Relaxed surfaces of Ni3Pt6IrB (Cmcm)

Miller indices refer to the conventional cell with roughly a = 2.7 Å, b = 9.0 Å, c = 24.1 Å. A slab's termination, or an adsorbate's site, needn't be the most stable one. Unless it was free, the lattice is the bulk crystal's, which may come from another functional.

A (010) slab (4 B, 4 Ir, 12 Ni and 24 Pt atoms, net moment 20.1 μB), relaxed in r2SCAN with the first 34 atoms held:
44
Lattice="2.7463 0 0 0 23.4525 0 0 0 26.2694" pbc="T T F"
Ir 0 5.259 5.952
Ni 1.373 3.2 6.59
Pt 0 1.082 6.985
B 1.373 6.017 7.303
Pt 1.373 22.313 7.558
Ni 0 20.217 8.245
Pt 0 7.288 8.405
Pt 0 4.504 8.551
Pt 1.373 2.159 9.13
Pt 1.373 9.568 9.13
Ni 0 0 9.584
Ni 0 11.726 9.584
Pt 1.373 13.885 10.037
Pt 1.373 21.294 10.037
Ir 1.373 5.863 10.512
Pt 0 16.173 10.726
Pt 0 19.005 10.726
Ni 0 3.411 10.987
Ni 0 8.315 10.987
Pt 1.373 1.159 11.586
Pt 1.373 10.567 11.586
B 1.373 17.589 11.682
B 0 5.863 12.087
Pt 0 12.885 12.184
Pt 0 22.294 12.184
Ni 1.373 15.137 12.782
Ni 1.373 20.041 12.782
Pt 1.373 4.447 13.044
Pt 1.373 7.279 13.044
Ir 0 17.589 13.257
Pt 0 2.159 13.732
Pt 0 9.568 13.732
Ni 1.373 0 14.186
Ni 1.373 11.726 14.186
Pt 0 13.923 14.654
Pt 0 21.272 14.653
Pt 1.373 16.252 15.232
Pt 1.373 19.012 15.382
Ni 1.373 8.49 15.523
Pt 0 10.587 16.209
B 0 17.754 16.497
Pt 1.373 12.808 16.781
Ni 0 14.926 17.187
Ir 1.373 16.981 17.839

A (010) slab with H2O added as an adsorbate (8 B, 2 H, 8 Ir, 24 Ni, 1 O and 48 Pt atoms, net moment 41.7 μB), relaxed in r2SCAN with the first 68 atoms held:
91
Lattice="5.4925 0 0 0 23.4525 0 0 0 26.2694" pbc="T T F"
Ir 0 5.259 5.952
Ir 2.746 5.259 5.952
Ni 1.373 3.2 6.59
Ni 4.119 3.2 6.59
Pt 0 1.082 6.985
Pt 2.746 1.082 6.985
B 1.373 6.017 7.303
B 4.119 6.017 7.303
Pt 1.373 22.313 7.558
Pt 4.119 22.313 7.558
Ni 0 20.217 8.245
Ni 2.746 20.217 8.245
Pt 0 7.288 8.405
Pt 2.746 7.288 8.405
Pt 0 4.504 8.551
Pt 2.746 4.504 8.551
Pt 1.373 2.159 9.13
Pt 4.119 2.159 9.13
Pt 1.373 9.568 9.13
Pt 4.119 9.568 9.13
Ni 0 0 9.584
Ni 2.746 0 9.584
Ni 0 11.726 9.584
Ni 2.746 11.726 9.584
Pt 1.373 13.885 10.037
Pt 4.119 13.885 10.037
Pt 1.373 21.294 10.037
Pt 4.119 21.294 10.037
Ir 1.373 5.863 10.512
Ir 4.119 5.863 10.512
Pt 0 16.173 10.726
Pt 2.746 16.173 10.726
Pt 0 19.005 10.726
Pt 2.746 19.005 10.726
Ni 0 3.411 10.987
Ni 2.746 3.411 10.987
Ni 0 8.315 10.987
Ni 2.746 8.315 10.987
Pt 1.373 1.159 11.586
Pt 4.119 1.159 11.586
Pt 1.373 10.567 11.586
Pt 4.119 10.567 11.586
B 1.373 17.589 11.682
B 4.119 17.589 11.682
B 0 5.863 12.087
B 2.746 5.863 12.087
Pt 0 12.885 12.184
Pt 2.746 12.885 12.184
Pt 0 22.294 12.184
Pt 2.746 22.294 12.184
Ni 1.373 15.137 12.782
Ni 4.119 15.137 12.782
Ni 1.373 20.041 12.782
Ni 4.119 20.041 12.782
Pt 1.373 4.447 13.044
Pt 4.119 4.447 13.044
Pt 1.373 7.279 13.044
Pt 4.119 7.279 13.044
Ir 0 17.589 13.257
Ir 2.746 17.589 13.257
Pt 0 2.159 13.732
Pt 2.746 2.159 13.732
Pt 0 9.568 13.732
Pt 2.746 9.568 13.732
Ni 1.373 0 14.186
Ni 4.119 0 14.186
Ni 1.373 11.726 14.186
Ni 4.119 11.726 14.186
Pt 0.004 13.892 14.667
Pt 2.75 13.886 14.667
Pt 0.003 21.255 14.653
Pt 2.749 21.255 14.653
Pt 1.368 16.226 15.213
Pt 4.113 16.225 15.211
Pt 1.387 18.985 15.394
Pt 4.133 18.985 15.395
Ni 1.293 8.281 15.483
Ni 4.209 8.415 15.471
H 1.897 5.9 15.633
Pt 0.033 10.469 16.226
Pt 2.761 10.454 16.219
O 1.829 6.533 16.371
B 0.014 17.694 16.485
B 2.76 17.7 16.489
Pt 1.394 12.704 16.746
Pt 4.134 12.699 16.745
H 1.168 6.169 16.973
Ni 0.013 14.843 17.187
Ni 2.762 14.845 17.188
Ir 1.389 16.902 17.824
Ir 4.135 16.901 17.824

A (010) slab with NH3 added as an adsorbate (8 B, 3 H, 8 Ir, 1 N, 24 Ni and 48 Pt atoms, net moment 40.7 μB), relaxed in r2SCAN with the first 68 atoms held:
92
Lattice="5.4925 0 0 0 23.4525 0 0 0 26.2694" pbc="T T F"
Ir 0 5.259 5.952
Ir 2.746 5.259 5.952
Ni 1.373 3.2 6.59
Ni 4.119 3.2 6.59
Pt 0 1.082 6.985
Pt 2.746 1.082 6.985
B 1.373 6.017 7.303
B 4.119 6.017 7.303
Pt 1.373 22.313 7.558
Pt 4.119 22.313 7.558
Ni 0 20.217 8.245
Ni 2.746 20.217 8.245
Pt 0 7.288 8.405
Pt 2.746 7.288 8.405
Pt 0 4.504 8.551
Pt 2.746 4.504 8.551
Pt 1.373 2.159 9.13
Pt 4.119 2.159 9.13
Pt 1.373 9.568 9.13
Pt 4.119 9.568 9.13
Ni 0 0 9.584
Ni 2.746 0 9.584
Ni 0 11.726 9.584
Ni 2.746 11.726 9.584
Pt 1.373 13.885 10.037
Pt 4.119 13.885 10.037
Pt 1.373 21.294 10.037
Pt 4.119 21.294 10.037
Ir 1.373 5.863 10.512
Ir 4.119 5.863 10.512
Pt 0 16.173 10.726
Pt 2.746 16.173 10.726
Pt 0 19.005 10.726
Pt 2.746 19.005 10.726
Ni 0 3.411 10.987
Ni 2.746 3.411 10.987
Ni 0 8.315 10.987
Ni 2.746 8.315 10.987
Pt 1.373 1.159 11.586
Pt 4.119 1.159 11.586
Pt 1.373 10.567 11.586
Pt 4.119 10.567 11.586
B 1.373 17.589 11.682
B 4.119 17.589 11.682
B 0 5.863 12.087
B 2.746 5.863 12.087
Pt 0 12.885 12.184
Pt 2.746 12.885 12.184
Pt 0 22.294 12.184
Pt 2.746 22.294 12.184
Ni 1.373 15.137 12.782
Ni 4.119 15.137 12.782
Ni 1.373 20.041 12.782
Ni 4.119 20.041 12.782
Pt 1.373 4.447 13.044
Pt 4.119 4.447 13.044
Pt 1.373 7.279 13.044
Pt 4.119 7.279 13.044
Ir 0 17.589 13.257
Ir 2.746 17.589 13.257
Pt 0 2.159 13.732
Pt 2.746 2.159 13.732
Pt 0 9.568 13.732
Pt 2.746 9.568 13.732
Ni 1.373 0 14.186
Ni 4.119 0 14.186
Ni 1.373 11.726 14.186
Ni 4.119 11.726 14.186
Pt 2.74 13.905 14.644
Pt 0.001 21.283 14.646
Pt 0.004 13.925 14.653
Pt 2.746 21.274 14.654
Pt 4.123 16.23 15.174
Pt 1.365 16.23 15.257
Pt 1.361 19.021 15.41
Pt 4.11 19.023 15.402
Ni 1.459 8.527 15.537
Ni 4.034 8.537 15.543
Pt 0.003 10.633 16.201
Pt 2.746 10.639 16.216
B 2.764 17.6 16.32
Pt 1.367 12.859 16.814
Pt 4.128 12.85 16.8
B 5.48 18.255 16.814
Ni 2.769 14.972 17.14
Ni 5.465 15.005 17.185
Ir 1.363 17.072 17.79
Ir 4.118 17.076 17.777
N 1.42 17.459 19.877
H 1.328 18.452 20.059
H 2.309 17.141 20.249
H 0.665 16.972 20.348

A (010) slab with NH3 added as an adsorbate (8 B, 3 H, 8 Ir, 1 N, 24 Ni and 48 Pt atoms, net moment 41.7 μB), relaxed in r2SCAN with the first 68 atoms held:
92
Lattice="5.4925 0 0 0 23.4525 0 0 0 26.2694" pbc="T T F"
Ir 0 5.259 5.952
Ir 2.746 5.259 5.952
Ni 1.373 3.2 6.59
Ni 4.119 3.2 6.59
Pt 0 1.082 6.985
Pt 2.746 1.082 6.985
B 1.373 6.017 7.303
B 4.119 6.017 7.303
Pt 1.373 22.313 7.558
Pt 4.119 22.313 7.558
Ni 0 20.217 8.245
Ni 2.746 20.217 8.245
Pt 0 7.288 8.405
Pt 2.746 7.288 8.405
Pt 0 4.504 8.551
Pt 2.746 4.504 8.551
Pt 1.373 2.159 9.13
Pt 4.119 2.159 9.13
Pt 1.373 9.568 9.13
Pt 4.119 9.568 9.13
Ni 0 0 9.584
Ni 2.746 0 9.584
Ni 0 11.726 9.584
Ni 2.746 11.726 9.584
Pt 1.373 13.885 10.037
Pt 4.119 13.885 10.037
Pt 1.373 21.294 10.037
Pt 4.119 21.294 10.037
Ir 1.373 5.863 10.512
Ir 4.119 5.863 10.512
Pt 0 16.173 10.726
Pt 2.746 16.173 10.726
Pt 0 19.005 10.726
Pt 2.746 19.005 10.726
Ni 0 3.411 10.987
Ni 2.746 3.411 10.987
Ni 0 8.315 10.987
Ni 2.746 8.315 10.987
Pt 1.373 1.159 11.586
Pt 4.119 1.159 11.586
Pt 1.373 10.567 11.586
Pt 4.119 10.567 11.586
B 1.373 17.589 11.682
B 4.119 17.589 11.682
B 0 5.863 12.087
B 2.746 5.863 12.087
Pt 0 12.885 12.184
Pt 2.746 12.885 12.184
Pt 0 22.294 12.184
Pt 2.746 22.294 12.184
Ni 1.373 15.137 12.782
Ni 4.119 15.137 12.782
Ni 1.373 20.041 12.782
Ni 4.119 20.041 12.782
Pt 1.373 4.447 13.044
Pt 4.119 4.447 13.044
Pt 1.373 7.279 13.044
Pt 4.119 7.279 13.044
Ir 0 17.589 13.257
Ir 2.746 17.589 13.257
Pt 0 2.159 13.732
Pt 2.746 2.159 13.732
Pt 0 9.568 13.732
Pt 2.746 9.568 13.732
Ni 1.373 0 14.186
Ni 4.119 0 14.186
Ni 1.373 11.726 14.186
Ni 4.119 11.726 14.186
Pt 0.003 13.889 14.667
Pt 2.75 13.889 14.667
Pt 0.003 21.257 14.653
Pt 2.749 21.256 14.653
Pt 1.37 16.226 15.212
Pt 4.115 16.225 15.21
Pt 1.383 18.987 15.393
Pt 4.129 18.987 15.393
Ni 1.316 8.266 15.492
Ni 4.189 8.441 15.46
H 2.282 6.025 16.119
Pt 0.036 10.469 16.226
Pt 2.758 10.459 16.221
H 0.673 5.976 16.305
N 1.492 6.551 16.486
B 0.012 17.698 16.483
B 2.757 17.701 16.486
Pt 1.392 12.707 16.747
Pt 4.134 12.7 16.748
Ni 0.01 14.845 17.185
Ni 2.764 14.847 17.186
H 1.601 6.634 17.492
Ir 1.387 16.904 17.822
Ir 4.134 16.904 17.821

A (010) slab (8 B, 8 Ir, 24 Ni and 48 Pt atoms, net moment 41.8 μB), relaxed in r2SCAN with the first 68 atoms held:
88
Lattice="5.4925 0 0 0 23.4525 0 0 0 26.2694" pbc="T T F"
Ir 0 5.259 5.952
Ir 2.746 5.259 5.952
Ni 1.373 3.2 6.59
Ni 4.119 3.2 6.59
Pt 0 1.082 6.985
Pt 2.746 1.082 6.985
B 1.373 6.017 7.303
B 4.119 6.017 7.303
Pt 1.373 22.313 7.558
Pt 4.119 22.313 7.558
Ni 0 20.217 8.245
Ni 2.746 20.217 8.245
Pt 0 7.288 8.405
Pt 2.746 7.288 8.405
Pt 0 4.504 8.551
Pt 2.746 4.504 8.551
Pt 1.373 2.159 9.13
Pt 4.119 2.159 9.13
Pt 1.373 9.568 9.13
Pt 4.119 9.568 9.13
Ni 0 0 9.584
Ni 2.746 0 9.584
Ni 0 11.726 9.584
Ni 2.746 11.726 9.584
Pt 1.373 13.885 10.037
Pt 4.119 13.885 10.037
Pt 1.373 21.294 10.037
Pt 4.119 21.294 10.037
Ir 1.373 5.863 10.512
Ir 4.119 5.863 10.512
Pt 0 16.173 10.726
Pt 2.746 16.173 10.726
Pt 0 19.005 10.726
Pt 2.746 19.005 10.726
Ni 0 3.411 10.987
Ni 2.746 3.411 10.987
Ni 0 8.315 10.987
Ni 2.746 8.315 10.987
Pt 1.373 1.159 11.586
Pt 4.119 1.159 11.586
Pt 1.373 10.567 11.586
Pt 4.119 10.567 11.586
B 1.373 17.589 11.682
B 4.119 17.589 11.682
B 0 5.863 12.087
B 2.746 5.863 12.087
Pt 0 12.885 12.184
Pt 2.746 12.885 12.184
Pt 0 22.294 12.184
Pt 2.746 22.294 12.184
Ni 1.373 15.137 12.782
Ni 4.119 15.137 12.782
Ni 1.373 20.041 12.782
Ni 4.119 20.041 12.782
Pt 1.373 4.447 13.044
Pt 4.119 4.447 13.044
Pt 1.373 7.279 13.044
Pt 4.119 7.279 13.044
Ir 0 17.589 13.257
Ir 2.746 17.589 13.257
Pt 0 2.159 13.732
Pt 2.746 2.159 13.732
Pt 0 9.568 13.732
Pt 2.746 9.568 13.732
Ni 1.373 0 14.186
Ni 4.119 0 14.186
Ni 1.373 11.726 14.186
Ni 4.119 11.726 14.186
Pt 2.745 13.899 14.648
Pt 0.001 21.279 14.647
Pt 5.492 13.921 14.655
Pt 2.746 21.271 14.653
Pt 1.369 16.229 15.205
Pt 4.118 16.231 15.202
Pt 1.371 19.014 15.4
Pt 4.123 19.015 15.393
Ni 1.461 8.519 15.536
Ni 4.032 8.52 15.537
Pt 2.746 10.626 16.214
Pt 5.491 10.622 16.199
B 2.751 17.624 16.361
Pt 1.365 12.841 16.804
Pt 4.127 12.844 16.803
B 5.49 18.199 16.798
Ni 2.743 14.962 17.147
Ni 0.004 14.998 17.189
Ir 4.12 17.05 17.795
Ir 1.373 17.053 17.793

A (010) slab with H2O added as an adsorbate (8 B, 2 H, 8 Ir, 24 Ni, 1 O and 48 Pt atoms, net moment 41.7 μB), relaxed in r2SCAN with the first 68 atoms held:
91
Lattice="5.4925 0 0 0 23.4525 0 0 0 26.2694" pbc="T T F"
Ir 0 5.259 5.952
Ir 2.746 5.259 5.952
Ni 1.373 3.2 6.59
Ni 4.119 3.2 6.59
Pt 0 1.082 6.985
Pt 2.746 1.082 6.985
B 1.373 6.017 7.303
B 4.119 6.017 7.303
Pt 1.373 22.313 7.558
Pt 4.119 22.313 7.558
Ni 0 20.217 8.245
Ni 2.746 20.217 8.245
Pt 0 7.288 8.405
Pt 2.746 7.288 8.405
Pt 0 4.504 8.551
Pt 2.746 4.504 8.551
Pt 1.373 2.159 9.13
Pt 4.119 2.159 9.13
Pt 1.373 9.568 9.13
Pt 4.119 9.568 9.13
Ni 0 0 9.584
Ni 2.746 0 9.584
Ni 0 11.726 9.584
Ni 2.746 11.726 9.584
Pt 1.373 13.885 10.037
Pt 4.119 13.885 10.037
Pt 1.373 21.294 10.037
Pt 4.119 21.294 10.037
Ir 1.373 5.863 10.512
Ir 4.119 5.863 10.512
Pt 0 16.173 10.726
Pt 2.746 16.173 10.726
Pt 0 19.005 10.726
Pt 2.746 19.005 10.726
Ni 0 3.411 10.987
Ni 2.746 3.411 10.987
Ni 0 8.315 10.987
Ni 2.746 8.315 10.987
Pt 1.373 1.159 11.586
Pt 4.119 1.159 11.586
Pt 1.373 10.567 11.586
Pt 4.119 10.567 11.586
B 1.373 17.589 11.682
B 4.119 17.589 11.682
B 0 5.863 12.087
B 2.746 5.863 12.087
Pt 0 12.885 12.184
Pt 2.746 12.885 12.184
Pt 0 22.294 12.184
Pt 2.746 22.294 12.184
Ni 1.373 15.137 12.782
Ni 4.119 15.137 12.782
Ni 1.373 20.041 12.782
Ni 4.119 20.041 12.782
Pt 1.373 4.447 13.044
Pt 4.119 4.447 13.044
Pt 1.373 7.279 13.044
Pt 4.119 7.279 13.044
Ir 0 17.589 13.257
Ir 2.746 17.589 13.257
Pt 0 2.159 13.732
Pt 2.746 2.159 13.732
Pt 0 9.568 13.732
Pt 2.746 9.568 13.732
Ni 1.373 0 14.186
Ni 4.119 0 14.186
Ni 1.373 11.726 14.186
Ni 4.119 11.726 14.186
Pt 0 21.267 14.648
Pt 0 13.884 14.669
Pt 2.746 13.874 14.654
Pt 2.746 21.259 14.653
Pt 1.372 16.207 15.188
Pt 4.121 16.207 15.188
Pt 1.371 18.995 15.403
Pt 4.123 18.995 15.403
Ni 1.451 8.362 15.481
Ni 4.044 8.362 15.482
H 0.005 6.188 15.666
Pt 0 10.528 16.193
Pt 2.747 10.508 16.219
O 0.003 6.955 16.27
B 2.746 17.595 16.361
Pt 1.372 12.749 16.77
Pt 4.121 12.749 16.77
B 0 18.125 16.777
Ni 2.746 14.892 17.14
H 0.003 6.627 17.179
Ni 0 14.919 17.184
Ir 1.372 16.982 17.783
Ir 4.12 16.982 17.784

A (010) slab with H2O added as an adsorbate (8 B, 2 H, 8 Ir, 24 Ni, 1 O and 48 Pt atoms, net moment 41.8 μB), relaxed in r2SCAN with the first 68 atoms held:
91
Lattice="5.4925 0 0 0 23.4525 0 0 0 26.2694" pbc="T T F"
Ir 0 5.259 5.952
Ir 2.746 5.259 5.952
Ni 1.373 3.2 6.59
Ni 4.119 3.2 6.59
Pt 0 1.082 6.985
Pt 2.746 1.082 6.985
B 1.373 6.017 7.303
B 4.119 6.017 7.303
Pt 1.373 22.313 7.558
Pt 4.119 22.313 7.558
Ni 0 20.217 8.245
Ni 2.746 20.217 8.245
Pt 0 7.288 8.405
Pt 2.746 7.288 8.405
Pt 0 4.504 8.551
Pt 2.746 4.504 8.551
Pt 1.373 2.159 9.13
Pt 4.119 2.159 9.13
Pt 1.373 9.568 9.13
Pt 4.119 9.568 9.13
Ni 0 0 9.584
Ni 2.746 0 9.584
Ni 0 11.726 9.584
Ni 2.746 11.726 9.584
Pt 1.373 13.885 10.037
Pt 4.119 13.885 10.037
Pt 1.373 21.294 10.037
Pt 4.119 21.294 10.037
Ir 1.373 5.863 10.512
Ir 4.119 5.863 10.512
Pt 0 16.173 10.726
Pt 2.746 16.173 10.726
Pt 0 19.005 10.726
Pt 2.746 19.005 10.726
Ni 0 3.411 10.987
Ni 2.746 3.411 10.987
Ni 0 8.315 10.987
Ni 2.746 8.315 10.987
Pt 1.373 1.159 11.586
Pt 4.119 1.159 11.586
Pt 1.373 10.567 11.586
Pt 4.119 10.567 11.586
B 1.373 17.589 11.682
B 4.119 17.589 11.682
B 0 5.863 12.087
B 2.746 5.863 12.087
Pt 0 12.885 12.184
Pt 2.746 12.885 12.184
Pt 0 22.294 12.184
Pt 2.746 22.294 12.184
Ni 1.373 15.137 12.782
Ni 4.119 15.137 12.782
Ni 1.373 20.041 12.782
Ni 4.119 20.041 12.782
Pt 1.373 4.447 13.044
Pt 4.119 4.447 13.044
Pt 1.373 7.279 13.044
Pt 4.119 7.279 13.044
Ir 0 17.589 13.257
Ir 2.746 17.589 13.257
Pt 0 2.159 13.732
Pt 2.746 2.159 13.732
Pt 0 9.568 13.732
Pt 2.746 9.568 13.732
Ni 1.373 0 14.186
Ni 4.119 0 14.186
Ni 1.373 11.726 14.186
Ni 4.119 11.726 14.186
Pt 5.491 21.267 14.647
Pt 2.743 13.876 14.656
Pt 5.488 13.876 14.667
Pt 2.745 21.26 14.654
Pt 1.371 16.204 15.187
Pt 4.121 16.204 15.184
Pt 1.364 18.994 15.402
Pt 4.116 18.995 15.402
Ni 1.418 8.3 15.497
Ni 4.048 8.467 15.484
H 1.414 5.851 15.677
Pt 2.711 10.507 16.219
Pt 5.479 10.499 16.221
O 1.389 6.492 16.41
B 2.739 17.591 16.358
Pt 1.351 12.745 16.767
Pt 4.108 12.738 16.765
B 5.483 18.125 16.776
H 0.601 6.276 16.921
Ni 2.737 14.887 17.139
Ni 5.479 14.918 17.177
Ir 1.362 16.981 17.78
Ir 4.109 16.979 17.781
